Relaxed structures: Pnma Sr2Sn(100) on R-3c InBO3(10-11)

2 cells of Sr2Sn(100) on 4 of InBO3(10-11), with [001] along [1-210]; the film is strained by −0.3% and −4.0% in the plane and +2.2% along its normal. The learned potential PET-MAD placed the film on the substrate, for up to three pairs of terminations. DFT then relaxed up to 6 Å on each side of the interface, with the rest of the substrate held and the rest of the film rigid, and the same atoms of each slab alone.

The interface (36 B, 36 In, 108 O, 24 Sn and 48 Sr atoms), relaxed in r2SCAN+rVV10:
252
Lattice="9.679 0 0 0 10.667 0 0 0 57.6" pbc="T T F"
O 3.029 3.957 6.749
O 7.869 3.957 6.749
O 0.919 1.245 7.224
O 5.759 1.245 7.224
In 4.796 3.053 7.215
In 9.635 3.053 7.215
O 3.632 0.132 7.5
O 8.472 0.132 7.5
B 2.445 4.604 7.797
B 7.285 4.604 7.797
O 1.051 4.757 7.763
O 5.891 4.757 7.763
B 0.056 0.301 7.875
B 4.896 0.301 7.875
O 1.674 7.464 8.751
O 6.513 7.464 8.751
In 2.385 0.912 8.936
In 7.224 0.912 8.936
O 3.134 5.032 8.927
O 7.973 5.032 8.927
O 3.963 2.39 9.017
O 8.803 2.39 9.017
In 0.022 6.297 9.008
In 4.861 6.297 9.008
O 0.652 10.384 8.993
O 5.491 10.384 8.993
B 2.347 7.858 9.846
O 3.741 7.917 9.827
B 7.186 7.858 9.846
O 8.581 7.917 9.827
O 1.318 2.636 9.905
O 6.157 2.636 9.905
B 4.793 2.643 10.064
B 9.632 2.643 10.064
O 3.13 0.142 10.809
O 7.969 0.142 10.809
O 0.696 5.425 10.827
O 5.535 5.425 10.827
In 2.427 4.175 10.946
In 7.266 4.175 10.946
In 4.831 9.472 10.879
In 9.671 9.472 10.879
O 1.717 8.205 11.049
O 6.556 8.205 11.049
O 4.181 2.99 11.23
O 9.021 2.99 11.23
O 1.047 0.439 11.925
O 5.886 0.439 11.925
O 3.47 5.796 11.925
O 8.31 5.796 11.925
B 2.423 0.433 11.96
B 7.262 0.433 11.96
B 0.005 5.762 11.972
B 4.844 5.762 11.972
O 1.731 3.335 12.832
O 6.57 3.335 12.832
O 4.151 8.669 12.832
O 8.99 8.669 12.832
In 0 2.04 12.973
In 4.84 2.04 12.973
In 2.42 7.373 12.973
In 7.259 7.373 12.973
O 3.109 0.745 13.113
O 7.948 0.745 13.113
O 0.689 6.078 13.113
O 5.529 6.078 13.113
B 2.42 3.648 13.984
O 3.798 3.648 13.984
B 7.259 3.648 13.984
O 8.637 3.648 13.984
B 0 8.981 13.984
O 1.378 8.981 13.984
B 4.84 8.981 13.984
O 6.217 8.981 13.984
O 0.689 1.217 14.855
O 5.529 1.217 14.855
O 3.109 6.551 14.855
O 7.948 6.551 14.855
In 0 5.256 14.995
In 4.84 5.256 14.995
In 2.42 10.589 14.995
In 7.259 10.589 14.995
O 1.731 3.96 15.136
O 6.57 3.96 15.136
O 4.151 9.294 15.136
O 8.99 9.294 15.136
B 0 1.53 16.006
O 3.462 1.53 16.006
B 4.84 1.53 16.006
O 8.301 1.53 16.006
O 1.042 6.864 16.006
B 2.42 6.864 16.006
O 5.881 6.864 16.006
B 7.259 6.864 16.006
O 4.151 4.433 16.877
O 8.99 4.433 16.877
O 1.731 9.767 16.877
O 6.57 9.767 16.877
In 2.42 3.138 17.018
In 7.259 3.138 17.018
In 0 8.471 17.018
In 4.84 8.471 17.018
O 0.689 1.843 17.158
O 5.529 1.843 17.158
O 3.109 7.176 17.158
O 7.948 7.176 17.158
B 0 4.746 18.029
O 1.378 4.746 18.029
B 4.84 4.746 18.029
O 6.217 4.746 18.029
B 2.42 10.079 18.029
O 3.798 10.079 18.029
B 7.259 10.079 18.029
O 8.637 10.079 18.029
O 3.109 2.315 18.9
O 7.948 2.315 18.9
O 0.689 7.649 18.9
O 5.529 7.649 18.9
In 0 1.02 19.04
In 4.84 1.02 19.04
In 2.42 6.354 19.04
In 7.259 6.354 19.04
O 4.151 5.058 19.18
O 8.99 5.058 19.18
O 1.731 10.392 19.18
O 6.57 10.392 19.18
O 1.046 2.609 20.045
B 2.419 2.62 20.047
B 9.672 8.002 20.016
O 5.884 2.599 20.077
B 7.261 2.618 20.057
B 4.842 7.948 20.051
O 3.47 7.953 20.062
O 8.301 7.966 20.054
O 8.992 0.204 20.915
O 1.736 5.528 20.925
O 6.532 5.5 20.914
O 4.169 0.229 20.951
In 0.014 4.227 21.041
In 4.824 4.202 21.088
O 0.705 8.367 21.136
In 2.445 9.623 21.065
In 7.243 9.602 21.073
O 3.114 2.928 21.194
O 7.938 2.937 21.212
O 5.561 8.235 21.197
B 9.64 0.502 22.102
B 7.233 5.73 22.075
B 2.348 5.786 22.15
O 8.604 5.763 22.074
O 1.346 0.464 22.183
B 4.782 0.492 22.162
O 3.743 5.703 22.209
O 6.165 0.417 22.25
O 0.724 3.382 22.832
O 3.254 8.745 22.823
In 0.015 7.451 22.87
O 7.93 8.707 22.861
O 5.495 3.316 23.024
In 4.893 7.324 23.014
In 2.459 2.139 23.085
In 7.258 2.097 23.088
O 8.919 0.797 23.218
O 6.551 5.94 23.248
O 1.605 6.136 23.229
O 4.071 0.773 23.294
B 0.141 3.053 24.032
B 2.612 8.289 23.955
B 7.479 8.19 24.066
B 4.864 3.621 24.235
O 1.317 8.627 24.247
O 8.506 3.429 24.298
O 3.537 3.376 24.423
O 6.179 8.335 24.485
O 3.437 7.498 24.738
O 8.478 7.463 24.709
O 0.968 2.289 24.845
In 7.574 5.241 25.166
O 5.579 4.159 25.285
Sr 4.925 10.251 25.274
Sr 0.296 10.648 25.343
Sr 0.932 6.816 25.93
Sr 4.473 6.169 26.39
In 2.258 3.449 26.533
Sr 6.128 3.143 27.49
Sn 7.777 0.519 27.695
Sn 2.742 8.958 27.715
Sn 7.936 5.933 27.886
Sr 5.914 8.748 28.572
Sn 3.476 3.701 29.248
Sr 0.001 3.339 29.432
Sr 9.566 8.883 29.433
Sr 3.18 0.576 30.013
Sr 3.019 6.668 30.13
Sr 6.969 0.861 30.981
Sr 6.943 6.011 30.979
Sn 5.173 3.475 31.89
Sn 5.173 8.808 31.89
Sn 0.331 0.811 31.993
Sn 0.331 6.144 31.993
Sr 2.061 3.477 32.768
Sr 2.061 8.81 32.768
Sr 7.937 3.46 33.903
Sr 7.937 8.793 33.903
Sr 4.426 0.821 34.267
Sr 4.426 6.154 34.267
Sr 0.621 0.805 35.4
Sr 0.621 6.138 35.4
Sn 2.348 3.475 36.172
Sn 2.348 8.808 36.172
Sn 7.189 0.803 36.284
Sn 7.189 6.136 36.284
Sr 5.46 3.468 37.052
Sr 5.46 8.802 37.052
Sr 9.264 3.485 38.185
Sr 9.264 8.819 38.185
Sr 3.099 0.794 38.55
Sr 3.099 6.127 38.55
Sr 6.899 0.808 39.684
Sr 6.899 6.142 39.684
Sn 5.173 3.475 40.46
Sn 5.173 8.808 40.46
Sn 0.331 0.811 40.563
Sn 0.331 6.144 40.563
Sr 2.061 3.477 41.338
Sr 2.061 8.81 41.338
Sr 7.937 3.46 42.473
Sr 7.937 8.793 42.473
Sr 4.426 0.821 42.837
Sr 4.426 6.154 42.837
Sr 0.621 0.805 43.969
Sr 0.621 6.138 43.969
Sn 2.348 3.475 44.742
Sn 2.348 8.808 44.742
Sn 7.189 0.803 44.854
Sn 7.189 6.136 44.854
Sr 5.46 3.468 45.622
Sr 5.46 8.802 45.622
Sr 9.289 3.467 46.804
Sr 9.289 8.801 46.804
Sr 3.036 0.802 47.277
Sr 3.036 6.135 47.277
Sr 6.783 0.797 48.23
Sr 6.783 6.131 48.23
Sn 5.107 3.464 48.901
Sn 5.107 8.797 48.901
Sn 0.231 0.797 49.519
Sn 0.231 6.131 49.519
Sr 2.283 3.463 50.349
Sr 2.283 8.797 50.349
Sr 7.94 3.467 50.746
Sr 7.94 8.801 50.746

The strained slab of Pnma Sr2Sn(100) alone (24 Sn and 48 Sr atoms), relaxed in r2SCAN+rVV10:
72
Lattice="9.679 0 0 0 10.667 0 0 0 38.4" pbc="T T F"
Sr 4.566 0.789 6.875
Sr 4.566 6.118 6.874
Sr 0.59 0.788 7.255
Sr 0.59 6.123 7.255
Sn 2.622 3.455 8.079
Sn 2.623 8.788 8.083
Sn 7.413 0.789 8.674
Sn 7.413 6.119 8.673
Sr 5.746 8.788 9.346
Sr 5.741 3.454 9.352
Sr 9.499 3.453 10.272
Sr 9.498 8.788 10.274
Sr 3.253 0.783 10.786
Sr 3.251 6.128 10.784
Sr 7.097 0.784 11.966
Sr 7.097 6.117 11.965
Sn 5.347 3.452 12.712
Sn 5.347 8.786 12.712
Sn 0.504 0.789 12.815
Sn 0.504 6.122 12.815
Sr 2.234 3.455 13.59
Sr 2.234 8.788 13.59
Sr 8.11 3.438 14.725
Sr 8.11 8.771 14.725
Sr 4.599 0.799 15.089
Sr 4.599 6.132 15.089
Sr 0.794 0.783 16.221
Sr 0.794 6.116 16.221
Sn 2.521 3.453 16.994
Sn 2.521 8.786 16.994
Sn 7.362 0.781 17.106
Sn 7.362 6.114 17.106
Sr 5.634 3.446 17.874
Sr 5.634 8.779 17.874
Sr 9.438 3.463 19.007
Sr 9.438 8.797 19.007
Sr 3.273 0.772 19.371
Sr 3.273 6.105 19.371
Sr 7.072 0.786 20.506
Sr 7.072 6.12 20.506
Sn 5.347 3.452 21.282
Sn 5.347 8.786 21.282
Sn 0.504 0.789 21.385
Sn 0.504 6.122 21.385
Sr 2.234 3.455 22.16
Sr 2.234 8.788 22.16
Sr 8.11 3.438 23.295
Sr 8.11 8.771 23.295
Sr 4.599 0.799 23.659
Sr 4.599 6.132 23.659
Sr 0.794 0.783 24.791
Sr 0.794 6.116 24.791
Sn 2.521 3.453 25.564
Sn 2.521 8.786 25.564
Sn 7.362 0.781 25.676
Sn 7.362 6.114 25.676
Sr 5.634 3.446 26.443
Sr 5.634 8.779 26.443
Sr 9.462 3.445 27.625
Sr 9.462 8.778 27.625
Sr 3.21 0.779 28.099
Sr 3.21 6.113 28.099
Sr 6.957 0.775 29.052
Sr 6.957 6.108 29.052
Sn 5.28 3.442 29.722
Sn 5.28 8.775 29.722
Sn 0.404 0.775 30.34
Sn 0.404 6.109 30.34
Sr 2.456 3.441 31.171
Sr 2.456 8.775 31.171
Sr 8.113 3.445 31.568
Sr 8.113 8.778 31.568
